Relaxed point defects in In7ScO12 (R-3)

Each is one defect in a periodic cell, named by the atoms that it adds and removes. Nearby atoms may have rearranged, and its site needn't be the most stable one. Unless it was free, the lattice is the bulk crystal's, which may come from another functional.

One interstitial O atom (In42O73Sc6, charge -1, atomic moments summing to 0.9 μB), loosely relaxed in r2SCAN:
121
Lattice="8.2271 4.7499 0 8.2271 -4.7499 0 2.7424 -1.5833 -19.3711" pbc="T T T"
Sc 5.49 -3.163 -19.063
Sc 8.229 1.591 -19.043
Sc 10.911 -3.258 -18.863
O 12.188 -4.834 -18.37
O 8.885 -3.248 -18.36
O 14.565 -3.345 -18.221
O 11.735 -1.469 -18.162
O 6.27 -1.438 -18.215
O 17.229 -1.432 -18.199
O 14.787 0.025 -18.22
O 9.338 0.071 -18.176
O 11.835 1.374 -18.2
In 10.991 3.149 -17.389
In 13.715 -1.581 -17.326
In 8.199 -1.532 -17.333
In 8.265 -4.699 -16.654
O 10.594 -4.312 -16.732
In 5.444 0.023 -16.657
In 10.959 0.012 -16.607
O 7.387 -2.937 -15.791
O 15.327 -1.563 -15.785
O 12.886 -0.155 -15.76
O 7.382 -0.13 -15.762
O 10.153 1.822 -15.778
O 12.917 -2.97 -15.743
O 4.32 -1.549 -15.748
O 9.822 -1.539 -15.744
O 9.519 -4.918 -14.946
In 10.922 -3.179 -14.891
In 5.479 -3.149 -14.906
In 8.217 1.63 -14.87
In 13.709 -1.572 -14.21
In 8.204 -1.544 -14.21
In 10.962 3.147 -14.151
O 14.555 0.19 -13.351
O 11.779 -4.56 -13.322
O 11.796 -1.751 -13.317
O 6.272 -1.749 -13.337
O 9.033 0.193 -13.322
O 6.588 1.598 -13.306
O 12.085 1.56 -13.323
O 9.326 -2.986 -13.167
O 9.06 2.891 -13.187
In 8.294 -4.733 -12.545
In 5.479 0.006 -12.458
In 10.952 -0.011 -12.439
In 13.735 1.568 -11.779
In 10.985 -3.146 -11.747
In 8.214 1.571 -11.718
O 9.879 -4.757 -10.897
O 7.424 -3.356 -10.891
O 12.909 -3.352 -10.871
O 4.677 -1.42 -10.896
O 15.633 -1.393 -10.897
O 7.114 -0.025 -10.882
O 12.611 0.004 -10.881
O 10.187 -1.398 -10.838
O 10.157 1.384 -10.849
In 8.241 -1.606 -10.023
In 13.719 -1.581 -10.015
In 10.976 3.155 -10.023
In 16.458 -0.013 -9.364
In 5.491 -0.017 -9.328
In 10.979 -0.005 -9.308
O 9.042 -3.01 -8.45
O 6.305 1.746 -8.455
O 9.342 3.158 -8.453
O 6.601 -1.601 -8.449
O 12.091 -1.594 -8.439
O 3.563 -0.189 -8.444
O 9.041 -0.192 -8.436
O 14.538 -0.191 -8.437
O 11.793 1.755 -8.442
In 10.972 -3.181 -7.576
In 8.231 1.572 -7.576
In 13.721 1.565 -7.57
In 8.228 -1.599 -6.889
In 13.716 -1.601 -6.888
In 10.973 3.153 -6.892
O 10.158 -4.591 -6.011
O 7.118 -3.18 -6.005
O 12.602 -3.184 -6.012
O 4.675 -1.778 -6.005
O 10.159 -1.781 -6.012
O 7.412 0.162 -6.018
O 12.905 0.159 -6.01
O 9.863 1.567 -6.014
O 7.416 2.97 -6.007
In 5.487 -0.018 -5.129
In 10.972 -0.022 -5.136
In 16.452 -0.016 -5.131
In 10.964 -3.183 -4.444
In 8.228 1.556 -4.448
In 13.715 1.57 -4.44
O 9.031 -3.356 -3.567
O 6.311 -1.426 -3.569
O 11.787 -1.426 -3.58
O 3.862 -0.016 -3.588
O 9.338 -0.031 -3.585
O 14.827 -0.016 -3.573
O 6.301 1.38 -3.575
O 11.773 1.381 -3.589
O 9.03 3.328 -3.591
In 13.722 -1.608 -2.713
In 10.959 3.147 -2.739
In 8.23 -1.601 -2.642
In 5.491 -0.036 -1.99
In 10.961 -0.016 -2
In 16.456 -0.015 -1.988
O 4.344 -1.661 -1.212
O 1.975 -0.167 -1.199
O 12.923 -0.167 -1.168
O 4.676 1.749 -1.155
O 10.096 1.748 -1.16
O 7.374 -3.013 -1.105
O 9.862 -1.617 -1.142
O 7.431 -0.176 -1.122
O 7.138 3.108 -1.144
Sc 10.99 -3.169 -0.356
Sc 8.226 1.53 -0.284
Sc 13.677 1.584 -0.316

One interstitial Sc atom (In42O72Sc7, charge +3), loosely relaxed in r2SCAN:
121
Lattice="8.2271 4.7499 0 8.2271 -4.7499 0 2.7424 -1.5833 -19.3711" pbc="T T T"
Sc 10.98 -3.163 -19.168
Sc 8.23 1.565 -19.167
Sc 13.699 1.586 -19.167
O 9.023 -3.315 -18.392
O 17.307 -1.415 -18.389
O 14.806 -0.031 -18.384
O 12.053 -4.697 -18.211
O 14.588 -3.343 -18.217
O 6.272 -1.467 -18.215
O 11.724 -1.455 -18.21
O 9.336 0.071 -18.211
O 11.848 1.374 -18.214
In 8.243 -1.564 -17.426
In 13.684 -1.586 -17.426
In 10.988 3.141 -17.425
Sc 16.454 -0.006 -17.25
In 5.489 -0.001 -16.724
In 10.971 0.001 -16.678
O 9.986 -4.858 -15.823
O 7.442 -3.176 -15.823
O 12.973 -2.973 -15.801
O 9.827 -1.6 -15.788
O 4.327 -1.532 -15.799
O 15.492 -1.464 -15.824
O 7.401 -0.246 -15.8
O 12.932 -0.198 -15.786
O 10.159 1.798 -15.79
In 11.031 -3.154 -14.988
In 5.445 -3.123 -14.981
In 8.208 1.53 -14.986
In 8.227 -4.745 -14.585
In 13.658 -1.602 -14.21
In 8.237 -1.524 -14.211
In 11.014 3.135 -14.214
O 11.755 -4.548 -13.405
O 6.295 -1.793 -13.398
O 11.717 -1.773 -13.393
O 14.676 0.107 -13.354
O 9.058 0.246 -13.398
O 12.124 1.537 -13.396
O 6.627 1.595 -13.404
O 9.196 -3.261 -13.349
O 17.253 -1.585 -13.35
In 5.485 -0.001 -12.501
In 10.97 0.003 -12.462
In 8.228 -4.746 -11.934
In 11.014 -3.154 -11.772
In 5.454 -3.131 -11.771
In 8.212 1.54 -11.772
O 12.948 -3.326 -10.971
O 4.629 -1.372 -10.975
O 10.118 -1.407 -10.975
O 7.106 -0.053 -10.971
O 12.621 -0.028 -10.973
O 10.17 1.437 -10.968
O 9.918 -4.643 -10.734
O 7.293 -3.342 -10.728
O 15.699 -1.511 -10.738
In 2.746 -1.586 -9.99
In 8.225 -1.574 -9.987
In 13.705 -1.587 -9.99
In 5.484 0.001 -9.353
In 10.968 -0.001 -9.351
In 8.226 -4.748 -9.016
O 6.595 -1.562 -8.467
O 12.069 -1.589 -8.51
O 3.572 -0.189 -8.466
O 9.043 -0.166 -8.501
O 6.28 1.751 -8.47
O 11.789 1.753 -8.51
O 9.054 -2.945 -8.442
O 14.48 -0.186 -8.436
O 9.364 3.129 -8.44
In 10.996 -3.17 -7.597
In 5.473 -3.143 -7.601
In 8.21 1.559 -7.591
In 8.233 -1.574 -6.883
In 13.7 -1.585 -6.884
In 10.972 3.154 -6.885
O 10.145 -4.574 -6.073
O 7.118 -3.178 -6.067
O 12.89 0.182 -6.055
O 7.418 2.993 -6.057
O 12.597 -3.167 -6.046
O 4.671 -1.769 -6.044
O 10.165 -1.763 -6.049
O 7.415 0.176 -6.041
O 9.854 1.573 -6.043
In 8.227 -4.75 -5.178
In 5.48 -0.005 -5.195
In 10.97 -0.005 -5.187
In 10.965 -3.169 -4.503
In 8.23 1.582 -4.495
In 13.71 1.574 -4.517
O 9.044 -3.362 -3.625
O 6.284 -1.418 -3.623
O 11.767 -1.411 -3.628
O 3.857 0.008 -3.634
O 9.34 -0.003 -3.627
O 14.823 0.006 -3.614
O 6.296 1.398 -3.635
O 11.792 1.394 -3.608
O 9.037 3.344 -3.632
In 2.742 -1.582 -2.825
In 8.23 -1.592 -2.827
In 13.703 -1.596 -2.827
In 5.495 0.02 -2.091
In 10.941 -0.008 -2.085
In 16.466 -0.029 -2.082
O 7.41 -2.983 -1.252
O 4.36 -1.597 -1.254
O 12.91 -0.182 -1.252
O 9.868 -1.627 -1.185
O 1.95 -0.145 -1.183
O 7.448 -0.143 -1.21
O 4.631 1.758 -1.184
O 10.104 1.771 -1.208
O 7.123 3.105 -1.212
Sc 13.713 1.579 -0.688
Sc 10.97 -3.17 -0.378
Sc 8.228 1.577 -0.373

One interstitial In atom (In43O72Sc6, charge +3), relaxed in r2SCAN:
121
Lattice="8.2271 4.7499 0 8.2271 -4.7499 0 2.7424 -1.5833 -19.3711" pbc="T T T"
Sc 8.237 1.573 -19.064
Sc 13.722 1.57 -19.1
O 11.963 -4.648 -18.223
O 14.544 -3.376 -18.177
O 9.216 -3.295 -18.225
O 11.764 -1.591 -18.224
O 6.229 -1.432 -18.192
O 17.257 -1.415 -18.175
O 9.368 0.009 -18.172
O 14.868 0.068 -18.19
O 11.845 1.328 -18.189
In 8.183 -1.574 -17.382
In 13.772 -1.557 -17.38
In 10.993 3.096 -17.382
In 10.982 -3.178 -16.999
In 5.55 -0.029 -16.601
In 10.972 0.045 -16.598
In 16.423 -0.044 -16.6
O 10.187 -4.766 -15.757
O 12.755 -3.071 -15.76
O 7.456 -2.978 -15.799
O 10.012 -1.697 -15.758
O 4.352 -1.578 -15.797
O 15.31 -1.636 -15.786
O 7.487 -0.206 -15.785
O 12.915 -0.225 -15.796
O 10.155 1.813 -15.787
In 8.237 1.574 -14.863
In 13.722 1.574 -14.902
In 10.98 -3.176 -14.338
In 8.193 -1.586 -14.169
In 13.751 -1.557 -14.169
In 10.996 3.116 -14.17
O 6.259 -1.752 -13.369
O 9.084 0.164 -13.376
O 14.575 0.203 -13.376
O 6.584 1.544 -13.377
O 12.099 1.519 -13.373
O 9.038 3.011 -13.37
O 11.736 -4.686 -13.139
O 9.288 -3.076 -13.141
O 11.911 -1.768 -13.134
In 5.502 -0.014 -12.392
In 10.979 -0.004 -12.392
In 16.458 -0.015 -12.394
In 8.237 1.576 -11.756
In 13.721 1.574 -11.758
In 10.981 -3.176 -11.421
O 7.406 -3.367 -10.871
O 4.7 -1.426 -10.874
O 15.639 -1.423 -10.914
O 7.136 -0.01 -10.91
O 12.61 0.011 -10.871
O 10.163 1.403 -10.907
O 9.839 -4.795 -10.845
O 12.955 -3.361 -10.84
O 10.149 -1.375 -10.847
In 8.206 -1.597 -10.009
In 13.731 -1.567 -9.999
In 10.994 3.132 -10.003
In 5.504 -0.006 -9.283
In 10.972 -0.002 -9.284
In 16.457 -0.021 -9.286
O 9.057 -2.995 -8.476
O 6.607 -1.593 -8.451
O 12.082 -1.606 -8.467
O 3.556 -0.178 -8.472
O 9.037 -0.187 -8.453
O 6.314 1.76 -8.452
O 11.788 1.753 -8.454
O 9.349 3.145 -8.459
O 14.533 -0.188 -8.44
In 10.972 -3.18 -7.579
In 8.238 1.571 -7.589
In 13.719 1.576 -7.597
In 8.239 -1.591 -6.921
In 13.719 -1.598 -6.902
In 10.973 3.16 -6.908
O 10.176 -4.584 -6.032
O 7.132 -3.159 -6.011
O 12.606 -3.175 -6.033
O 4.67 -1.782 -6.035
O 10.151 -1.774 -6.004
O 7.433 0.152 -6.007
O 12.909 0.165 -6.045
O 9.862 1.588 -6.027
O 7.419 2.974 -6.029
In 5.481 -0.015 -5.208
In 10.982 0.003 -5.207
In 16.467 -0.02 -5.208
In 11.009 -3.175 -4.49
In 13.706 1.546 -4.501
In 8.22 1.598 -4.494
O 9.068 -3.403 -3.636
O 6.253 -1.413 -3.641
O 11.803 -1.401 -3.612
O 3.857 -0.008 -3.58
O 9.377 0.031 -3.635
O 14.836 -0.025 -3.609
O 6.288 1.398 -3.607
O 11.797 1.398 -3.581
O 9.046 3.329 -3.583
In 8.234 -1.596 -3.128
In 13.72 -1.595 -2.759
In 10.976 3.154 -2.762
In 5.483 -0.006 -2.087
In 10.989 -0.003 -2.086
In 16.461 -0.023 -2.087
O 7.301 -2.995 -1.324
O 9.926 -1.706 -1.324
O 7.489 -0.081 -1.325
O 4.407 -1.611 -1.129
O 1.934 -0.154 -1.127
O 12.916 -0.17 -1.123
O 4.666 1.747 -1.122
O 10.137 1.731 -1.128
O 7.13 3.141 -1.122
Sc 11.017 -3.191 -0.343
Sc 8.242 -1.591 -0.27
Sc 13.699 1.548 -0.341
Sc 8.226 1.607 -0.341

One interstitial In atom (In43O72Sc6, charge +1), relaxed in r2SCAN:
121
Lattice="8.2271 4.7499 0 8.2271 -4.7499 0 2.7424 -1.5833 -19.3711" pbc="T T T"
Sc 5.489 -3.169 -19.054
Sc 10.966 -3.175 -19.071
Sc 8.223 1.583 -19.059
O 12.071 -4.706 -18.205
O 9.091 -3.357 -18.204
O 14.569 -3.363 -18.226
O 6.275 -1.435 -18.228
O 11.753 -1.449 -18.215
O 17.232 -1.445 -18.223
O 9.334 0.044 -18.23
O 14.82 0.036 -18.223
O 11.816 1.393 -18.236
In 8.226 -1.576 -17.404
In 13.725 -1.587 -17.406
In 10.964 3.151 -17.405
In 5.496 -0.031 -16.659
In 10.991 0.018 -16.668
In 16.429 0.002 -16.662
O 10.148 -4.979 -15.857
O 12.947 -2.981 -15.861
O 9.829 -1.553 -15.858
O 7.397 -2.976 -15.828
O 4.372 -1.616 -15.829
O 15.351 -1.587 -15.791
O 7.414 -0.176 -15.791
O 12.924 -0.173 -15.827
O 10.157 1.749 -15.795
In 10.972 -3.172 -15.254
In 8.23 1.58 -14.928
In 13.715 1.578 -14.92
In 8.225 -1.583 -14.287
In 13.722 -1.585 -14.288
In 10.972 3.153 -14.289
O 11.901 -4.568 -13.584
O 9.287 -3.28 -13.579
O 11.72 -1.662 -13.576
O 6.333 -1.792 -13.331
O 9.033 0.148 -13.342
O 14.486 0.159 -13.336
O 6.582 1.599 -13.339
O 12.093 1.622 -13.335
O 9.071 2.988 -13.335
In 5.506 -0.033 -12.506
In 10.986 0.031 -12.505
In 16.419 -0.011 -12.505
In 10.968 -3.169 -12.346
In 5.488 -3.169 -11.776
In 8.228 1.578 -11.822
O 9.992 -4.658 -10.942
O 7.445 -3.367 -10.89
O 12.752 -3.281 -10.942
O 10.174 -1.577 -10.942
O 4.672 -1.376 -10.896
O 15.711 -1.396 -10.904
O 7.07 0.045 -10.9
O 12.571 -0.017 -10.891
O 10.138 1.332 -10.899
In 13.773 -1.571 -10.078
In 8.186 -1.546 -10.073
In 10.953 3.102 -10.079
In 10.974 -3.174 -9.686
In 5.531 -0.046 -9.298
In 16.395 -0.019 -9.295
In 10.988 0.055 -9.296
O 6.645 -1.638 -8.472
O 9.042 -0.214 -8.476
O 14.457 -0.195 -8.47
O 6.269 1.777 -8.484
O 11.801 1.825 -8.475
O 9.37 3.178 -8.484
O 9.19 -3.059 -8.433
O 11.95 -1.684 -8.432
O 3.543 -0.016 -8.426
In 8.226 1.58 -7.597
In 13.711 1.581 -7.552
In 10.969 -3.167 -7.028
In 8.204 -1.555 -6.866
In 13.747 -1.58 -6.869
In 10.954 3.132 -6.87
O 7.131 -3.189 -6.035
O 4.679 -1.739 -6.032
O 7.378 0.203 -6.042
O 12.867 0.172 -6.039
O 9.846 1.541 -6.039
O 7.453 3.001 -6.038
O 12.651 -3.059 -5.795
O 10.037 -1.769 -5.789
O 1.99 0.074 -5.798
In 5.486 -0.007 -5.087
In 10.966 0.009 -5.085
In 16.443 -0.005 -5.086
In 8.222 1.583 -4.452
In 13.708 1.581 -4.447
In 10.965 -3.167 -4.119
O 6.296 -1.414 -3.582
O 14.813 -0.003 -3.583
O 11.782 1.412 -3.578
O 8.991 -3.358 -3.513
O 11.789 -1.36 -3.518
O 3.882 -0.037 -3.515
O 9.339 0.026 -3.544
O 6.312 1.386 -3.546
O 9.013 3.333 -3.546
In 8.214 -1.559 -2.715
In 13.734 -1.591 -2.712
In 10.947 3.143 -2.705
In 5.484 -0.013 -1.97
In 10.973 0.011 -1.969
In 16.439 -0.003 -1.969
O 9.866 -1.633 -1.168
O 1.956 -0.14 -1.158
O 12.931 -0.145 -1.15
O 4.618 1.768 -1.169
O 7.117 3.125 -1.151
O 7.369 -2.977 -1.147
O 4.375 -1.634 -1.144
O 7.434 -0.155 -1.145
O 10.121 1.767 -1.137
Sc 10.97 -3.163 -0.302
Sc 8.221 1.58 -0.319
Sc 13.714 1.576 -0.315

One interstitial In atom (In43O72Sc6, charge +2, atomic moments summing to 0.8 μB), relaxed in r2SCAN:
121
Lattice="8.2271 4.7499 0 8.2271 -4.7499 0 2.7424 -1.5833 -19.3711" pbc="T T T"
Sc 5.489 -3.17 -19.053
Sc 10.966 -3.176 -19.07
Sc 8.223 1.583 -19.057
O 12.071 -4.705 -18.201
O 9.092 -3.358 -18.199
O 14.569 -3.364 -18.221
O 6.276 -1.436 -18.225
O 11.752 -1.45 -18.21
O 17.231 -1.445 -18.219
O 9.334 0.044 -18.226
O 14.819 0.035 -18.22
O 11.815 1.394 -18.233
In 8.227 -1.577 -17.404
In 13.725 -1.587 -17.406
In 10.964 3.151 -17.406
In 5.497 -0.031 -16.66
In 10.99 0.019 -16.671
In 16.429 0.001 -16.665
O 12.949 -2.983 -15.85
O 10.146 -4.979 -15.846
O 7.4 -2.979 -15.817
O 4.372 -1.613 -15.819
O 9.83 -1.55 -15.847
O 15.351 -1.584 -15.78
O 7.412 -0.176 -15.779
O 12.921 -0.173 -15.817
O 10.157 1.747 -15.784
In 10.972 -3.172 -15.261
In 8.23 1.58 -14.931
In 13.715 1.578 -14.923
In 8.226 -1.584 -14.289
In 13.72 -1.584 -14.291
In 10.973 3.155 -14.292
O 11.904 -4.571 -13.57
O 9.283 -3.28 -13.565
O 11.721 -1.659 -13.562
O 6.339 -1.796 -13.317
O 9.031 0.146 -13.328
O 14.479 0.157 -13.321
O 6.579 1.604 -13.325
O 12.093 1.63 -13.32
O 9.075 2.989 -13.321
In 5.511 -0.036 -12.511
In 10.987 0.036 -12.509
In 16.415 -0.012 -12.51
In 10.968 -3.17 -12.347
In 5.488 -3.168 -11.777
In 8.228 1.579 -11.825
O 9.998 -4.655 -10.934
O 7.447 -3.367 -10.883
O 12.75 -3.279 -10.933
O 10.175 -1.58 -10.934
O 4.673 -1.374 -10.889
O 15.71 -1.395 -10.898
O 7.072 0.046 -10.895
O 12.571 -0.016 -10.883
O 10.138 1.333 -10.894
In 13.773 -1.569 -10.077
In 8.185 -1.546 -10.072
In 10.955 3.102 -10.078
In 10.973 -3.172 -9.686
In 5.532 -0.045 -9.301
In 16.396 -0.02 -9.298
In 10.986 0.056 -9.297
O 6.643 -1.638 -8.478
O 9.041 -0.215 -8.484
O 14.458 -0.194 -8.476
O 6.268 1.778 -8.492
O 11.802 1.826 -8.48
O 9.37 3.178 -8.491
O 9.194 -3.061 -8.443
O 11.944 -1.685 -8.44
O 3.542 -0.011 -8.436
In 8.226 1.58 -7.596
In 13.712 1.581 -7.55
In 10.97 -3.168 -7.027
In 8.201 -1.553 -6.862
In 13.752 -1.578 -6.865
In 10.953 3.126 -6.865
O 7.372 0.207 -6.057
O 12.863 0.171 -6.053
O 9.846 1.533 -6.053
O 7.459 3.003 -6.052
O 7.134 -3.193 -6.05
O 4.682 -1.736 -6.046
O 12.656 -3.059 -5.809
O 10.035 -1.767 -5.804
O 1.99 0.07 -5.812
In 5.486 -0.006 -5.084
In 10.965 0.007 -5.082
In 16.444 -0.006 -5.083
In 8.222 1.582 -4.449
In 13.708 1.58 -4.444
In 10.965 -3.167 -4.112
O 6.298 -1.414 -3.594
O 9.338 0.022 -3.554
O 14.812 -0.006 -3.594
O 6.31 1.388 -3.555
O 11.78 1.414 -3.589
O 9.016 3.333 -3.556
O 8.989 -3.357 -3.524
O 11.791 -1.36 -3.528
O 3.881 -0.039 -3.526
In 8.212 -1.56 -2.712
In 13.735 -1.591 -2.709
In 10.948 3.142 -2.702
In 5.483 -0.014 -1.969
In 10.972 0.009 -1.968
In 16.439 -0.004 -1.968
O 7.369 -2.977 -1.151
O 9.866 -1.635 -1.172
O 1.958 -0.14 -1.162
O 12.932 -0.146 -1.154
O 4.617 1.768 -1.174
O 7.117 3.124 -1.154
O 4.375 -1.635 -1.147
O 7.434 -0.155 -1.148
O 10.12 1.766 -1.141
Sc 10.97 -3.164 -0.302
Sc 8.22 1.579 -0.32
Sc 13.714 1.576 -0.316

O in place of one Sc atom (In42O73Sc5, charge +1, atomic moments summing to 1.7 μB), loosely relaxed in r2SCAN:
120
Lattice="8.2271 4.7499 0 8.2271 -4.7499 0 2.7424 -1.5833 -19.3711" pbc="T T T"
Sc 10.973 -3.2 -19.101
Sc 8.219 1.62 -19.059
O 13.458 1.231 -18.694
O 12.068 -4.734 -18.209
O 9.019 -3.385 -18.2
O 14.549 -3.328 -18.186
O 11.705 -1.47 -18.177
O 17.196 -1.379 -18.154
O 6.389 -1.198 -18.205
O 9.41 0.103 -18.152
O 14.292 0.275 -18.184
O 12.087 1.254 -18.173
In 8.277 -1.583 -17.356
In 13.603 -1.674 -17.266
In 2.752 -1.538 -17.325
In 8.314 -4.729 -16.563
In 5.497 -0.006 -16.606
In 10.935 -0.071 -16.545
O 7.397 -2.995 -15.821
O 4.385 -1.612 -15.806
O 9.836 -1.648 -15.754
O 15.319 -1.538 -15.842
O 7.45 -0.175 -15.774
O 10.194 1.777 -15.848
O 10.212 -4.934 -15.733
O 12.906 -3.029 -15.718
O 12.861 -0.234 -15.723
In 8.234 1.606 -14.929
In 13.712 1.557 -14.911
In 10.98 -3.176 -14.825
In 2.773 -1.593 -14.184
In 8.218 -1.578 -14.195
In 13.715 -1.583 -14.151
O 6.286 -1.761 -13.361
O 9.067 0.196 -13.385
O 14.545 0.186 -13.36
O 6.616 1.577 -13.367
O 12.089 1.56 -13.361
O 9.039 2.995 -13.388
O 11.792 -4.581 -13.319
O 9.331 -3.166 -13.334
O 11.783 -1.771 -13.31
In 8.238 -4.751 -12.448
In 5.499 0 -12.449
In 10.971 -0.004 -12.444
In 5.494 -3.164 -11.771
In 8.242 1.584 -11.784
In 10.976 -3.167 -11.726
O 9.864 -4.761 -10.91
O 7.424 -3.343 -10.908
O 12.921 -3.341 -10.907
O 4.68 -1.404 -10.915
O 10.155 -1.398 -10.909
O 15.648 -1.406 -10.932
O 7.131 -0.002 -10.927
O 12.611 -0.002 -10.918
O 10.169 1.412 -10.919
In 2.754 -1.585 -10.017
In 8.228 -1.58 -10.015
In 13.725 -1.576 -10.023
In 8.236 -4.746 -9.33
In 5.493 0.006 -9.33
In 10.976 0.004 -9.329
O 9.048 -2.979 -8.48
O 6.603 -1.577 -8.473
O 12.087 -1.583 -8.481
O 3.56 -0.169 -8.477
O 9.046 -0.174 -8.472
O 14.531 -0.172 -8.478
O 6.31 1.771 -8.486
O 11.792 1.766 -8.483
O 9.344 3.165 -8.48
In 5.493 -3.162 -7.592
In 10.976 -3.159 -7.593
In 8.235 1.585 -7.596
In 2.749 -1.575 -6.9
In 8.235 -1.577 -6.893
In 13.719 -1.576 -6.91
O 10.158 -4.56 -6.061
O 7.117 -3.166 -6.041
O 12.611 -3.157 -6.042
O 4.681 -1.757 -6.048
O 10.171 -1.751 -6.029
O 7.426 0.195 -6.045
O 12.911 0.182 -6.042
O 9.867 1.586 -6.048
O 7.42 2.997 -6.04
In 8.23 -4.746 -5.176
In 5.493 0.01 -5.18
In 10.987 0.015 -5.17
In 10.969 -3.185 -4.478
In 5.471 -3.145 -4.467
In 8.258 1.607 -4.479
O 6.335 -1.379 -3.659
O 9.015 -3.326 -3.644
O 11.791 -1.417 -3.594
O 3.868 -0.001 -3.622
O 9.341 -0.005 -3.607
O 14.803 0.008 -3.576
O 6.328 1.424 -3.586
O 11.773 1.406 -3.595
O 9.055 3.364 -3.616
In 8.227 -1.584 -2.768
In 13.719 -1.586 -2.733
In 2.758 -1.566 -2.595
In 10.99 -0.051 -2.072
In 5.489 0.024 -2.084
In 16.436 0 -2.077
O 9.968 1.664 -1.358
O 4.504 -1.645 -1.311
O 1.917 -0.021 -1.313
O 7.357 -2.969 -1.18
O 9.843 -1.624 -1.157
O 4.66 1.802 -1.155
O 7.418 -0.154 -1.142
O 12.892 -0.11 -1.09
O 7.141 3.159 -1.087
Sc 10.953 -3.23 -0.382
Sc 5.488 -3.076 -0.407
Sc 8.194 1.529 -0.341

O in place of one Sc atom (In42O73Sc5, charge -1), loosely relaxed in r2SCAN:
120
Lattice="8.2271 4.7499 0 8.2271 -4.7499 0 2.7424 -1.5833 -19.3711" pbc="T T T"
Sc 10.969 -3.185 -19.073
Sc 8.258 1.628 -19.056
O 4.707 -2.588 -19.028
O 11.669 1.656 -18.551
O 9.121 -3.333 -18.179
O 14.576 -3.238 -18.232
O 17.291 -1.454 -18.191
O 11.74 -1.38 -18.22
O 9.423 0.108 -18.177
O 12.091 -4.636 -18.142
O 6.46 -1.122 -18.141
O 14.935 -0.037 -18.132
In 13.714 -1.503 -17.391
In 8.267 -1.577 -17.348
In 2.733 -1.451 -17.292
In 8.205 -4.736 -16.634
In 10.945 -0.027 -16.624
In 5.565 0.064 -16.604
O 12.911 -2.945 -15.771
O 4.388 -1.54 -15.782
O 12.877 -0.131 -15.799
O 10.224 1.776 -15.782
O 10.131 -4.913 -15.71
O 7.445 -2.956 -15.734
O 9.866 -1.587 -15.743
O 15.356 -1.569 -15.7
O 7.472 -0.133 -15.69
In 10.989 -3.158 -14.888
In 5.502 -3.139 -14.937
In 8.272 1.621 -14.876
In 2.781 -1.573 -14.196
In 8.238 -1.564 -14.194
In 13.731 -1.571 -14.224
O 11.803 -4.556 -13.331
O 9.354 -3.149 -13.311
O 6.3 -1.746 -13.326
O 11.807 -1.749 -13.325
O 9.069 0.193 -13.315
O 14.534 0.196 -13.348
O 6.611 1.604 -13.3
O 12.101 1.586 -13.338
O 9.083 2.995 -13.306
In 8.235 -4.744 -12.469
In 5.505 0.014 -12.453
In 10.992 0.005 -12.452
In 5.497 -3.158 -11.787
In 10.978 -3.161 -11.769
In 8.241 1.587 -11.762
O 9.868 -4.75 -10.898
O 7.421 -3.345 -10.901
O 12.903 -3.348 -10.886
O 4.675 -1.404 -10.904
O 10.166 -1.405 -10.897
O 15.646 -1.401 -10.906
O 7.129 0 -10.888
O 12.615 0.007 -10.897
O 10.17 1.404 -10.888
In 2.747 -1.585 -10.019
In 8.233 -1.589 -10.02
In 13.716 -1.585 -10.025
In 5.488 -0.01 -9.332
In 10.973 -0.006 -9.333
In 16.457 -0.009 -9.341
O 9.037 -2.997 -8.479
O 6.592 -1.602 -8.469
O 12.078 -1.598 -8.47
O 3.556 -0.19 -8.46
O 9.044 -0.192 -8.459
O 14.529 -0.193 -8.464
O 6.299 1.755 -8.475
O 11.783 1.754 -8.47
O 9.333 3.151 -8.47
In 10.961 -3.183 -7.593
In 8.223 1.566 -7.58
In 13.711 1.562 -7.586
In 8.213 -1.601 -6.89
In 13.709 -1.608 -6.899
In 10.961 3.148 -6.893
O 10.129 -4.594 -6.051
O 7.397 0.168 -6.06
O 12.885 0.152 -6.06
O 7.113 -3.197 -6.033
O 12.59 -3.198 -6.039
O 4.667 -1.781 -6.045
O 10.147 -1.809 -6.04
O 9.848 1.562 -6.039
O 7.407 2.958 -6.019
In 5.474 -0.025 -5.157
In 10.955 -0.04 -5.174
In 16.44 -0.036 -5.141
In 10.945 -3.23 -4.462
In 13.674 1.573 -4.455
In 8.242 1.555 -4.433
O 6.32 -1.421 -3.669
O 9.306 -0.109 -3.683
O 11.764 -1.46 -3.635
O 3.787 -0.061 -3.58
O 14.778 -0.039 -3.636
O 11.747 1.343 -3.643
O 6.277 1.372 -3.618
O 9.03 3.342 -3.561
O 9.028 -3.415 -3.545
In 8.205 -1.634 -2.719
In 13.669 -1.625 -2.743
In 10.96 3.053 -2.576
In 10.964 -0.097 -2.052
In 5.462 -0.018 -2.053
In 16.301 -0.02 -2.03
O 4.469 -1.681 -1.354
O 9.959 1.587 -1.394
O 9.86 -1.69 -1.163
O 7.413 -0.187 -1.184
O 12.927 -0.154 -1.19
O 4.616 1.758 -1.187
O 7.066 3.064 -1.23
O 7.348 -3.001 -1.142
O 1.797 -0.229 -0.981
Sc 8.246 1.52 -0.419
Sc 13.558 1.651 -0.264
Sc 2.822 1.581 -0.188
